Relaxed structures: C2 BaTi2O5(10-1) on R-3m KYS2(10-14)

1 cell of BaTi2O5(10-1) on 2 of KYS2(10-14), with [010] along [1-210]; the film is strained by +2.8% and −0.7% in the plane and −1.0% along its normal. The learned potential PET-MAD placed the film on the substrate, for up to three pairs of terminations. DFT then relaxed up to 6 Å on each side of the interface, with the rest of the substrate held and the rest of the film rigid, and the same atoms of each slab alone.

The interface (15 Ba, 14 K, 75 O, 28 S, 30 Ti and 14 Y atoms), relaxed in r2SCAN+rVV10:
176
Lattice="4.0265 0 0 0 17.263 0 0 0 56" pbc="T T F"
K 0.005 5.948 6.895
S 2.016 8.435 6.89
K 0.005 14.58 6.895
S 2.016 17.067 6.89
S 2.015 3.459 7.241
S 2.015 12.09 7.241
Y 0 1.541 7.273
Y 0 10.172 7.273
S 0.001 1.663 9.918
S 0.001 10.295 9.918
Y 2.013 3.578 9.99
K 2.015 7.832 9.99
Y 2.013 12.21 9.99
K 2.015 16.463 9.99
S 4.026 5.428 10.169
S 4.026 14.059 10.169
S 2.013 3.556 12.766
S 2.013 12.188 12.766
K 0 1.118 12.945
Y 0 5.434 12.945
K 0 9.75 12.945
Y 0 14.065 12.945
S 2.013 7.311 13.124
S 2.013 15.943 13.124
S 0 5.435 15.704
S 0 14.066 15.704
K 2.013 2.996 15.883
Y 2.013 7.312 15.883
K 2.013 11.628 15.883
Y 2.013 15.944 15.883
S 0 0.558 16.062
S 0 9.19 16.062
S 2.013 7.313 18.642
S 2.013 15.944 18.642
Y 0 0.559 18.821
K 0 4.875 18.821
Y 0 9.191 18.821
K 0 13.506 18.821
S 2.013 2.437 19
S 2.013 11.068 19
S 0 0.535 21.546
S 0.001 9.247 21.641
Y 2.013 2.437 21.722
Y 2.015 11.1 21.739
K 2.014 15.481 21.803
S 0 4.311 21.876
K 2.014 6.702 21.861
S 0.002 12.977 21.943
S 2.013 2.347 24.367
S 2.017 11.198 24.637
Y 0 4.116 24.678
Y 0.003 13.184 24.656
K 0 0.091 24.835
K 0.001 8.683 24.81
S 2.004 6.133 25.001
S 2.016 14.847 25.126
O 0 3.602 26.803
O 0.005 12.452 26.882
Ti 2.017 11.953 27.047
O 0.004 0.665 27.35
Ba 3.989 6.14 27.61
O 2.013 10.535 27.922
Ti 0.009 2.296 28.019
O 2.021 13.37 28.347
O 2.021 2.227 28.533
Ba 2.007 16.728 28.595
O 2.027 7.717 28.847
Ti 0.005 13.396 28.77
O 2.014 5.003 28.885
O 0.032 14.926 29.723
Ba 4.007 9.482 29.761
O 0.01 3.104 29.949
Ti 2.046 3.591 30.001
O 4.023 12.194 29.975
O 0.009 0.327 30.23
Ti 1.886 6.526 30.199
O 0.045 6.515 30.255
O 2.013 10.263 31.417
O 2.095 15.889 31.393
Ti 0.043 1.649 31.523
O 2.023 2.025 31.52
O 2.026 4.725 31.456
Ti 3.868 16.03 31.457
Ba 1.987 12.946 31.706
O 2.041 7.564 31.785
O 0.008 0.27 32.72
Ti 2.019 9.132 32.746
O 0.014 3.18 32.874
Ba 4.004 6.164 32.973
O 0.032 14.794 32.973
O 0.014 9.143 33.068
Ti 2.024 3.191 33.198
O 0.009 12.051 33.222
O 2.053 4.717 34.325
Ba 1.984 16.601 34.296
O 2.03 10.274 34.412
Ti 0.032 10.725 34.417
O 2.009 2.056 34.485
O 2.083 13.641 34.509
Ti 3.874 13.609 34.491
O 2.016 7.518 34.551
O 0.068 5.811 35.846
O 0.005 11.938 35.801
O 4.019 0.134 35.868
Ti 1.859 5.843 35.865
Ti 2.049 8.727 35.939
O 0.017 9.18 35.942
O 0.039 14.734 36.034
Ba 3.996 2.854 36.06
O 2.021 7.4 37.13
Ti 0.006 16.262 37.156
O 2.027 10.31 37.284
O 2.045 4.661 37.382
Ba 1.99 13.294 37.383
O 2.028 16.273 37.478
O 2.022 1.918 37.632
Ti 0.01 10.321 37.608
Ba 3.997 6.467 38.706
O 0.04 11.847 38.734
O 0.016 0.141 38.821
Ti 2.045 0.592 38.827
O 0.069 3.508 38.919
Ti 1.861 3.476 38.901
O 4.022 9.186 38.895
O 0.003 14.648 38.961
O 2.019 1.805 40.211
O 2.006 7.263 40.278
O 2.081 12.941 40.256
Ti 3.872 12.973 40.275
Ti 0.036 15.857 40.348
O 2.052 4.601 40.444
O 2.031 16.31 40.352
Ba 1.983 9.983 40.47
O 0.008 14.53 41.54
Ti 2.019 6.129 41.565
O 0.014 0.177 41.694
Ba 4.004 3.161 41.792
O 0.032 11.791 41.792
O 0.014 6.14 41.888
Ti 2.024 0.188 42.018
O 0.009 9.047 42.042
O 2.053 1.714 43.144
Ba 1.984 13.597 43.115
O 2.03 7.271 43.231
Ti 0.032 7.722 43.236
O 2.083 10.638 43.328
Ti 3.874 10.606 43.311
O 2.009 16.316 43.305
O 2.016 4.515 43.371
O 0.083 2.827 44.647
Ti 1.873 2.905 44.627
O 0.006 8.973 44.565
Ti 2.09 5.831 44.791
O 0.005 6.208 44.833
O 0.041 11.777 44.784
O 4.009 14.419 44.762
Ba 3.983 17.105 44.81
O 2.026 4.415 45.93
Ba 1.981 10.209 46.049
Ti 0.02 13.248 46.053
O 2.022 7.24 46.158
O 2.085 1.772 46.253
O 2.005 13.308 46.376
O 1.96 16.305 46.396
Ti 0.025 7.216 46.68
Ba 4.016 3.505 47.279
O 0.005 11.576 47.508
O 0.024 8.881 47.556
O 3.994 14.543 47.58
Ti 2.111 14.907 47.577
Ti 1.849 0.403 47.688
O 0.016 5.995 47.825
O 0.134 0.86 47.958
Ti 3.944 10.319 48.7
O 2.042 16.211 48.842
O 2.169 10.312 49.118

The strained slab of C2 BaTi2O5(10-1) alone (15 Ba, 75 O and 30 Ti atoms), relaxed in r2SCAN+rVV10:
120
Lattice="4.0265 0 0 0 17.263 0 0 0 35.84" pbc="T T F"
O 0.001 3.53 6.808
O 0.011 12.46 6.834
Ti 2.023 12.084 7.03
O 0.002 0.586 7.29
Ba 3.996 5.896 7.477
O 2.02 10.63 7.819
Ti 0.01 2.24 7.946
O 2.026 13.411 8.313
O 2.018 2.185 8.524
Ba 2.008 16.78 8.492
O 2.034 7.667 8.685
Ti 0.01 13.395 8.741
O 2.013 4.979 8.777
Ba 4.002 9.421 9.673
O 0.036 14.912 9.673
O 0.006 3.11 9.908
Ti 2.06 3.557 9.92
O 4.026 12.177 9.921
O 0.047 6.502 10.117
Ti 1.889 6.508 10.077
O 0.008 0.332 10.163
O 2.013 10.267 11.338
O 2.094 15.894 11.325
Ti 0.046 1.665 11.437
O 2.024 4.742 11.36
Ti 3.865 16.055 11.386
O 2.023 2.032 11.451
O 2.04 7.585 11.657
Ba 1.987 12.963 11.659
O 0.007 0.274 12.64
Ti 2.019 9.136 12.665
O 0.014 3.184 12.794
Ba 4.003 6.168 12.892
O 0.031 14.797 12.892
O 0.014 9.147 12.988
Ti 2.023 3.195 13.118
O 0.009 12.054 13.142
O 2.052 4.721 14.244
Ba 1.984 16.604 14.216
O 2.029 10.278 14.331
Ti 0.031 10.729 14.336
O 2.008 2.06 14.405
O 2.082 13.645 14.429
Ti 3.873 13.612 14.411
O 2.016 7.521 14.471
O 0.005 11.942 15.721
O 4.019 0.137 15.788
O 0.067 5.815 15.766
Ti 1.858 5.846 15.785
Ti 2.049 8.731 15.858
O 0.017 9.184 15.861
Ba 3.996 2.857 15.98
O 0.038 14.738 15.954
O 2.021 7.404 17.05
Ti 0.005 16.265 17.075
O 2.027 10.314 17.204
O 2.044 4.664 17.302
Ba 1.99 13.298 17.302
O 2.027 16.277 17.398
Ti 0.01 10.325 17.528
O 2.022 1.921 17.552
Ba 3.997 6.471 18.625
O 0.016 0.145 18.741
Ti 2.044 0.596 18.746
O 0.039 11.851 18.654
O 0.069 3.512 18.838
Ti 1.86 3.479 18.821
O 4.021 9.19 18.815
O 0.002 14.651 18.881
O 2.018 1.809 20.131
O 2.005 7.267 20.198
O 2.08 12.945 20.176
Ti 3.871 12.976 20.194
Ti 0.035 15.861 20.268
O 2.03 16.314 20.271
O 2.052 4.605 20.363
Ba 1.982 9.987 20.39
Ti 2.019 6.132 21.485
O 0.007 14.534 21.459
O 0.014 0.181 21.613
Ba 4.003 3.165 21.712
O 0.031 11.794 21.712
O 0.014 6.144 21.808
Ti 2.023 0.192 21.937
O 0.009 9.051 21.962
Ba 1.984 13.601 23.035
O 2.052 1.717 23.064
O 2.029 7.275 23.151
Ti 0.031 7.726 23.156
O 2.082 10.642 23.248
Ti 3.873 10.609 23.231
O 2.008 16.32 23.225
O 2.016 4.518 23.291
Ti 1.872 2.909 24.546
O 0.005 8.976 24.485
O 0.083 2.831 24.567
Ti 2.09 5.834 24.711
O 0.04 11.781 24.704
O 4.008 14.423 24.682
Ba 3.982 17.109 24.73
O 0.004 6.212 24.752
O 2.025 4.419 25.85
Ba 1.98 10.213 25.969
Ti 0.019 13.252 25.973
O 2.021 7.244 26.078
O 2.084 1.776 26.172
O 2.004 13.311 26.296
O 1.959 16.309 26.316
Ti 0.025 7.22 26.6
Ba 4.015 3.508 27.199
O 0.005 11.58 27.427
O 0.023 8.884 27.476
O 3.994 14.546 27.499
Ti 2.111 14.911 27.496
Ti 1.848 0.407 27.607
O 0.015 5.999 27.745
O 0.133 0.864 27.877
Ti 3.943 10.323 28.619
O 2.042 16.215 28.761
O 2.168 10.316 29.038

The interface (15 Ba, 14 K, 75 O, 28 S, 30 Ti and 14 Y atoms), relaxed in r2SCAN+rVV10:
176
Lattice="4.0265 0 0 0 17.263 0 0 0 56" pbc="T T F"
K 0.005 5.948 7.035
S 2.016 8.435 7.03
K 0.005 14.58 7.035
S 2.016 17.067 7.03
Y 0 1.541 7.413
S 2.015 3.459 7.381
Y 0 10.172 7.413
S 2.015 12.09 7.381
S 0.001 1.663 10.057
Y 2.013 3.578 10.13
K 2.015 7.832 10.13
S 0.001 10.295 10.057
Y 2.013 12.21 10.13
K 2.015 16.463 10.13
S 4.026 5.428 10.309
S 4.026 14.059 10.309
S 2.013 3.556 12.906
S 2.013 12.188 12.906
K 0 1.118 13.085
Y 0 5.434 13.085
K 0 9.75 13.085
Y 0 14.065 13.085
S 2.013 7.311 13.264
S 2.013 15.943 13.264
S 0 5.435 15.844
S 0 14.066 15.844
K 2.013 2.996 16.023
Y 2.013 7.312 16.023
K 2.013 11.628 16.023
Y 2.013 15.944 16.023
S 0 0.558 16.202
S 0 9.19 16.202
S 2.013 7.313 18.782
S 2.013 15.944 18.782
Y 0 0.559 18.961
K 0 4.875 18.961
Y 0 9.191 18.961
K 0 13.506 18.961
S 2.013 2.437 19.14
S 2.013 11.068 19.14
S 0 0.587 21.68
S 0 9.129 21.659
Y 2.013 2.555 21.89
Y 2.014 10.936 21.885
K 2.013 6.716 21.993
S 0 4.388 22.111
K 2.014 15.4 22.055
S 0.001 12.838 22.403
S 2.012 10.319 24.511
K 0.004 0.372 24.629
S 2.013 2.536 24.568
K 4.025 8.233 24.792
Y 4.025 4.292 25.075
Y 0.012 12.322 25.064
S 2.011 6.126 25.276
S 2.016 15.313 25.475
O 2.043 12.369 26.069
O 0 1.768 27.073
O 0.003 10.438 27.2
O 0.037 13.667 27.234
O 4.023 4.543 27.345
Ti 2.035 10.775 27.267
Ti 1.854 13.816 27.288
Ba 3.971 16.564 27.673
Ti 0.01 2.982 28.249
O 2.02 9.143 28.369
Ba 2 5.856 28.529
O 2.004 12.033 28.497
O 2.011 3.069 28.775
Ti 0.002 9.177 28.877
O 2.035 14.838 28.871
O 2 0.279 29.046
O 0.022 7.587 29.814
Ti 2.064 1.71 30.146
Ba 3.986 13.001 30.06
O 4.021 2.099 30.15
O 4.011 10.273 30.172
O 4.024 4.892 30.345
O 0.05 15.995 30.353
Ti 1.836 16.091 30.379
Ti 3.853 6.483 31.533
O 2.091 6.613 31.515
O 2.001 0.429 31.583
O 1.994 12.18 31.636
O 2.013 3.184 31.679
Ti 0.028 3.611 31.675
O 2.039 14.896 31.843
Ba 1.972 9.504 31.857
O 4.018 4.96 32.868
Ti 2.003 13.361 32.894
O 4.025 2.05 33.023
O 0.016 7.699 33.121
Ba 3.988 16.329 33.121
O 4.025 13.35 33.217
Ti 2.008 2.039 33.347
O 4.02 10.442 33.371
Ba 1.968 5.893 34.444
O 2.037 0.513 34.473
O 1.992 3.174 34.634
Ti 3.858 8.884 34.64
Ti 0.015 11.768 34.565
O 2.014 12.219 34.56
O 2.066 8.852 34.657
O 2 14.975 34.7
O 4.016 10.555 35.949
O 4.003 5.097 36.017
O 0.052 16.682 35.995
Ti 1.842 16.65 36.013
O 0.001 13.313 36.09
Ti 2.033 13.766 36.087
Ba 3.98 2.377 36.209
O 0.023 7.759 36.182
Ti 4.016 6.231 37.304
O 2.005 15.093 37.278
O 2.011 12.183 37.432
O 2.029 0.569 37.531
Ba 1.974 9.199 37.531
O 2.011 6.22 37.627
O 2.006 3.312 37.78
Ti 4.021 12.172 37.756
O 0.024 10.646 38.883
Ba 3.981 16.026 38.854
Ti 1.845 1.754 39.05
Ti 2.029 4.638 38.975
O 0 5.089 38.97
O 4.006 13.307 39.044
O 0.053 1.722 39.067
O 4.013 7.846 39.109
O 2.002 3.425 40.359
Ti 3.856 9.52 40.423
O 2.065 9.552 40.404
O 1.99 15.23 40.426
O 2.014 6.183 40.5
Ti 0.02 6.636 40.497
O 2.036 0.629 40.592
Ba 1.967 12.51 40.619
O 4.018 7.963 41.688
Ti 2.003 16.364 41.714
O 4.025 5.053 41.842
Ba 3.988 2.069 41.941
O 0.016 10.703 41.94
O 4.025 16.353 42.036
Ti 2.008 5.042 42.166
O 4.02 13.446 42.19
Ba 1.959 8.935 43.213
O 2.062 3.548 43.314
O 1.984 6.231 43.401
Ti 0.036 14.775 43.394
O 2.016 15.234 43.393
O 2.072 11.827 43.48
Ti 3.845 11.903 43.495
O 2.008 0.747 43.55
O 4.02 13.495 44.685
Ti 1.865 2.267 44.765
O 0.084 2.418 44.815
O 3.988 8.028 44.815
Ba 3.953 5.315 44.917
O 4.012 16.269 44.96
Ti 2.116 16.622 44.99
O 0.021 10.76 45.077
O 2.029 0.823 46.094
Ti 4 9.174 46.078
O 2.006 15.277 46.308
O 2.097 3.49 46.443
Ba 1.99 12.491 46.368
O 1.912 6.215 46.521
O 2.013 9.283 46.527
Ti 0.006 15.259 46.908
Ba 4.022 1.653 47.497
O 4.019 13.599 47.525
Ti 1.99 7.588 47.723
O 4.025 8.037 47.698
Ti 1.842 4.808 47.794
O 0.142 4.403 48.123
O 0.003 16.508 48.072
O 2.06 6.344 48.973

The strained slab of C2 BaTi2O5(10-1) alone (15 Ba, 75 O and 30 Ti atoms), relaxed in r2SCAN+rVV10:
120
Lattice="4.0265 0 0 0 17.263 0 0 0 36" pbc="T T F"
O 2.065 12.065 6.559
O 0.145 13.99 7.417
O 4.021 1.895 7.472
Ti 1.846 13.585 7.73
O 0.008 10.355 7.819
Ti 1.952 10.812 7.804
O 4.012 4.795 8.002
Ba 4.021 16.726 8.032
Ti 0.002 3.143 8.638
O 2.015 9.134 8.991
O 1.885 12.183 9.011
O 2.097 14.9 9.099
O 2.001 3.128 9.229
Ba 1.987 5.924 9.16
O 2.029 0.31 9.429
Ti 3.99 9.221 9.444
O 0.02 7.632 10.434
Ti 2.108 1.773 10.538
O 4.009 2.133 10.572
Ba 3.945 13.094 10.616
O 3.982 10.366 10.708
O 0.081 15.986 10.718
O 4.019 4.904 10.842
Ti 1.867 16.129 10.763
O 2.006 0.391 11.97
Ti 3.846 6.496 12.04
O 2.072 6.579 12.036
O 2.012 3.161 12.134
Ti 0.03 3.619 12.136
O 1.978 12.172 12.122
O 2.053 14.855 12.216
Ba 1.954 9.48 12.311
O 4.015 4.959 13.337
Ti 1.999 13.36 13.363
O 4.021 2.049 13.491
O 0.012 7.698 13.589
Ba 3.984 16.328 13.589
O 4.021 13.349 13.685
Ti 2.004 2.038 13.815
O 4.016 10.441 13.839
O 2.033 0.512 14.941
Ba 1.964 5.891 14.913
Ti 0.012 11.767 15.033
O 2.01 12.218 15.028
O 1.989 3.173 15.102
O 2.063 8.851 15.126
Ti 3.854 8.883 15.108
O 1.996 14.974 15.168
O 4.012 10.554 16.418
O 3.999 5.096 16.485
Ti 1.839 16.649 16.482
O 0.048 16.681 16.463
O 4.024 13.312 16.558
Ti 2.03 13.765 16.555
Ba 3.976 2.376 16.677
O 0.019 7.758 16.651
O 2.001 15.092 17.747
Ti 4.013 6.23 17.772
O 2.008 12.182 17.901
O 2.025 0.568 17.999
Ba 1.971 9.198 17.999
O 2.008 6.219 18.095
O 2.003 3.311 18.249
Ti 4.017 12.171 18.225
Ba 3.978 16.025 19.323
Ti 2.025 4.637 19.443
O 4.023 5.088 19.438
O 0.02 10.645 19.351
O 0.049 1.721 19.536
Ti 1.841 1.753 19.518
O 4.002 13.306 19.512
O 4.01 7.844 19.578
O 1.999 3.424 20.828
Ti 3.852 9.519 20.891
O 2.061 9.551 20.873
O 1.986 15.229 20.895
O 2.011 6.182 20.968
Ti 0.016 6.635 20.965
O 2.032 0.628 21.06
Ba 1.963 12.508 21.087
O 4.015 7.962 22.157
Ti 1.999 16.363 22.182
O 4.021 5.052 22.311
Ba 3.984 2.068 22.409
O 0.012 10.701 22.409
O 4.021 16.352 22.505
Ti 2.004 5.041 22.634
O 4.016 13.444 22.659
Ba 1.955 8.934 23.681
O 2.059 3.547 23.782
O 1.98 6.23 23.87
O 2.068 11.826 23.949
Ti 0.032 14.774 23.863
O 2.012 15.233 23.861
O 2.005 0.746 24.019
Ti 3.842 11.902 23.963
Ti 1.861 2.266 25.233
O 4.017 13.494 25.153
O 0.081 2.417 25.283
O 3.984 8.027 25.283
Ba 3.949 5.314 25.385
O 4.009 16.268 25.429
O 0.017 10.758 25.545
Ti 2.113 16.62 25.458
Ti 3.996 9.173 26.546
O 2.026 0.822 26.563
Ba 1.987 12.49 26.837
O 2.002 15.276 26.776
O 2.093 3.489 26.911
O 1.908 6.214 26.989
O 2.009 9.282 26.995
Ti 0.003 15.257 27.376
Ba 4.019 1.651 27.965
O 4.016 13.598 27.994
Ti 1.986 7.587 28.191
O 4.021 8.036 28.167
Ti 1.839 4.806 28.262
O 0 16.507 28.54
O 0.139 4.402 28.592
O 2.056 6.343 29.442

The interface (15 Ba, 14 K, 75 O, 28 S, 30 Ti and 14 Y atoms), relaxed in r2SCAN+rVV10:
176
Lattice="4.0265 0 0 0 17.263 0 0 0 56" pbc="T T F"
K 0.005 5.948 6.977
S 2.016 8.435 6.972
K 0.005 14.58 6.977
S 2.016 17.067 6.972
S 2.015 3.459 7.323
S 2.015 12.09 7.323
Y 0 1.541 7.355
Y 0 10.172 7.355
S 0.001 1.663 9.999
S 0.001 10.295 9.999
Y 2.013 3.578 10.071
K 2.015 7.832 10.072
Y 2.013 12.21 10.071
K 2.015 16.463 10.072
S 4.026 5.428 10.251
S 4.026 14.059 10.251
S 2.013 3.556 12.847
S 2.013 12.188 12.847
K 0 1.118 13.027
Y 0 5.434 13.027
K 0 9.75 13.027
Y 0 14.065 13.027
S 2.013 7.311 13.206
S 2.013 15.943 13.206
S 0 5.435 15.785
S 0 14.066 15.785
K 2.013 2.996 15.965
Y 2.013 7.312 15.965
K 2.013 11.628 15.965
Y 2.013 15.944 15.965
S 0 0.558 16.144
S 0 9.19 16.144
S 2.013 7.313 18.723
S 2.013 15.944 18.723
Y 0 0.559 18.903
K 0 4.875 18.903
Y 0 9.191 18.903
K 0 13.506 18.903
S 2.013 2.437 19.082
S 2.013 11.068 19.082
S 0.004 9.189 21.623
S 4.024 0.559 21.685
Y 2.01 2.411 21.832
K 2.013 6.813 21.796
Y 2.019 11.01 21.809
S 4.022 4.323 21.896
K 2.015 15.435 22.08
S 0.007 12.905 22.298
S 2.028 10.604 24.508
S 2.005 2.619 24.629
Y 4.019 4.438 24.579
S 1.993 6.266 24.8
Y 0.021 12.2 24.991
K 4.011 8.41 25.602
K 4.022 0.96 26.291
S 4.021 14.476 26.364
O 3.985 5.006 26.788
O 4.021 11.289 27.031
Ti 2.071 5.308 27.105
O 2.014 1.053 28.027
O 2.037 6.622 28.212
O 2.003 9.606 28.298
O 2.075 12.942 28.348
Ti 3.819 12.89 28.258
O 1.992 3.905 28.383
Ti 0.107 10.054 28.43
Ba 1.966 15.704 28.565
Ti 2.024 2.269 29.232
O 0.01 8.363 29.464
O 0.019 11.362 29.577
O 0.001 2.308 29.7
Ba 4.024 5.231 29.828
Ti 2.045 8.304 29.823
O 0.032 14.1 29.752
O 4.023 16.766 29.961
Ti 0.048 0.894 31.1
O 2.018 1.316 31.066
O 2.051 6.813 31.05
O 2.014 9.463 31.11
Ba 1.991 12.234 31.092
O 2.024 4.065 31.34
O 2.079 15.202 31.297
Ti 3.866 15.268 31.293
O 0.007 16.892 32.512
O 0.072 5.739 32.598
Ti 1.859 5.696 32.598
O 4.02 11.405 32.601
O 0.018 2.359 32.675
Ti 2.05 2.812 32.672
Ba 3.997 8.685 32.794
O 0.04 14.068 32.767
O 2.022 4.138 33.863
Ti 0.006 12.54 33.889
O 2.028 1.228 34.017
O 2.046 6.878 34.116
Ba 1.991 15.507 34.116
O 2.028 12.528 34.211
Ti 0.011 1.217 34.341
O 2.023 9.621 34.365
Ba 3.998 5.071 35.439
O 0.04 16.954 35.468
O 4.022 2.352 35.628
Ti 1.861 8.063 35.634
Ti 2.045 10.946 35.56
O 0.017 11.397 35.555
O 0.07 8.03 35.652
O 0.003 14.154 35.694
O 2.019 9.733 36.944
O 2.006 4.275 37.011
Ti 3.872 15.829 37.008
O 2.082 15.86 36.989
O 2.031 12.492 37.085
Ti 0.037 12.944 37.082
Ba 1.983 1.555 37.203
O 2.053 6.937 37.177
Ti 2.02 5.41 38.298
O 0.008 14.271 38.273
O 0.015 11.361 38.427
Ba 4.004 8.377 38.525
O 0.032 17.011 38.525
O 0.015 5.398 38.621
O 0.01 2.491 38.775
Ti 2.024 11.35 38.751
Ba 1.985 15.204 39.849
O 2.054 9.825 39.877
Ti 3.875 0.933 40.044
Ti 0.032 3.817 39.969
O 2.03 4.267 39.964
O 2.009 12.485 40.038
O 2.083 0.901 40.062
O 2.017 7.024 40.104
O 0.006 2.603 41.354
O 0.068 8.73 41.399
Ti 1.859 8.699 41.418
O 4.02 14.408 41.421
O 0.018 5.362 41.495
Ti 2.05 5.815 41.491
Ba 3.997 11.688 41.613
O 0.04 17.07 41.587
O 2.022 7.141 42.683
Ti 0.006 15.543 42.708
O 2.028 4.231 42.837
Ba 1.991 1.247 42.935
O 2.046 9.881 42.935
O 2.028 15.531 43.031
Ti 0.011 4.22 43.161
O 2.023 12.624 43.185
O 0.031 2.67 44.165
Ba 4 8.069 44.17
Ti 1.845 11.142 44.444
Ti 2.064 14.005 44.393
O 0.013 14.37 44.369
O 0.001 5.356 44.479
O 0.078 10.978 44.483
O 0.008 17.082 44.455
O 2.061 1.591 45.701
O 2.018 12.676 45.662
Ti 3.899 1.595 45.75
O 2.013 7.257 45.931
O 2.02 15.46 45.911
Ti 0.058 15.903 45.899
O 2.053 9.98 46.121
Ba 1.987 4.493 46.157
O 0.002 0.061 47.041
O 0.022 2.764 47.129
Ti 2.024 8.488 47.095
O 0.005 14.529 47.309
Ba 4.021 11.869 47.358
O 0.016 8.568 47.548
Ti 2.027 14.58 47.888
O 0.009 5.742 47.99
Ba 1.984 0.945 48.368
O 2.018 12.918 48.521
Ti 0.011 7.192 48.788
O 2.028 7.548 49
O 2.021 15.876 49.022

The strained slab of C2 BaTi2O5(10-1) alone (15 Ba, 75 O and 30 Ti atoms), relaxed in r2SCAN+rVV10:
120
Lattice="4.0265 0 0 0 17.263 0 0 0 35.84" pbc="T T F"
O 0.157 5.425 6.79
O 0.04 11.311 7.078
Ti 1.924 5.436 7.211
O 2.149 13.204 7.977
O 2.032 1.112 8.107
Ti 3.871 12.764 8.237
O 1.974 9.645 8.341
Ti 0.1 10.009 8.337
O 2.036 4.001 8.358
O 2.024 6.689 8.405
Ba 2.01 15.854 8.624
Ti 2.039 2.337 9.245
O 4.016 8.416 9.54
O 3.968 11.407 9.526
O 0.079 14.132 9.658
O 0.015 2.361 9.762
Ba 3.996 5.317 9.869
Ti 2.029 8.35 9.868
O 0.018 16.781 9.966
Ti 0.074 0.943 11.1
O 2.023 1.325 11.078
O 2.046 6.878 11.134
Ba 1.971 12.222 11.117
O 1.996 9.523 11.158
O 2.104 15.193 11.268
Ti 3.896 15.282 11.291
O 2.021 4.079 11.353
O 0.018 16.882 12.5
O 0.068 5.737 12.623
Ti 1.859 5.709 12.613
O 4.02 11.418 12.616
O 0.018 2.372 12.69
Ti 2.05 2.825 12.687
Ba 3.997 8.698 12.809
O 0.04 14.081 12.782
O 2.022 4.152 13.878
Ti 0.007 12.553 13.904
O 2.028 1.241 14.032
O 2.046 6.891 14.131
Ba 1.991 15.521 14.131
O 2.028 12.541 14.226
Ti 0.011 1.231 14.356
O 2.023 9.634 14.38
Ba 3.998 5.084 15.454
O 0.04 16.968 15.483
O 4.022 2.366 15.643
Ti 1.861 8.076 15.649
Ti 2.046 10.96 15.575
O 0.017 11.411 15.57
O 0.07 8.044 15.667
O 0.004 14.167 15.709
O 2.007 4.288 17.026
O 2.019 9.747 16.959
Ti 3.873 15.842 17.023
O 2.082 15.873 17.004
O 2.031 12.505 17.1
Ti 0.037 12.958 17.097
Ba 1.984 1.568 17.218
O 2.053 6.951 17.192
Ti 2.02 5.423 18.314
O 0.009 14.285 18.288
O 0.015 11.374 18.442
Ba 4.004 8.391 18.541
O 0.032 17.024 18.54
O 0.015 5.411 18.636
O 0.01 2.504 18.79
Ti 2.024 11.364 18.766
O 2.054 9.838 19.892
Ba 1.985 15.217 19.864
Ti 0.032 3.83 19.985
O 2.03 4.281 19.979
O 2.083 0.914 20.077
Ti 3.875 0.946 20.059
O 2.017 7.037 20.119
O 2.009 12.499 20.053
O 0.006 2.617 21.369
O 0.069 8.743 21.414
Ti 1.859 8.712 21.433
O 4.02 14.421 21.436
O 0.018 5.375 21.509
Ti 2.05 5.828 21.506
Ba 3.997 11.701 21.628
O 0.04 17.084 21.602
O 2.022 7.155 22.698
Ti 0.007 15.556 22.723
O 2.028 4.244 22.852
Ba 1.991 1.261 22.95
O 2.046 9.894 22.95
O 2.028 15.544 23.046
Ti 0.011 4.234 23.176
O 2.023 12.637 23.2
O 0.031 2.684 24.18
Ba 4 8.082 24.185
Ti 2.065 14.018 24.408
O 0.013 14.384 24.384
O 0.002 5.369 24.494
O 0.078 10.992 24.498
Ti 1.845 11.156 24.459
O 0.008 17.095 24.47
O 2.061 1.604 25.716
O 2.018 12.689 25.677
Ti 3.899 1.609 25.766
O 2.013 7.271 25.946
O 2.02 15.473 25.926
Ti 0.059 15.916 25.914
O 2.053 9.994 26.136
Ba 1.987 4.506 26.172
O 0.002 0.074 27.056
O 0.022 2.777 27.144
Ti 2.024 8.501 27.11
O 0.006 14.542 27.324
Ba 4.021 11.882 27.373
O 0.016 8.581 27.563
Ti 2.027 14.594 27.903
O 0.01 5.755 28.005
Ba 1.984 0.958 28.383
O 2.018 12.932 28.536
Ti 0.011 7.205 28.803
O 2.028 7.561 29.015
O 2.022 15.889 29.037
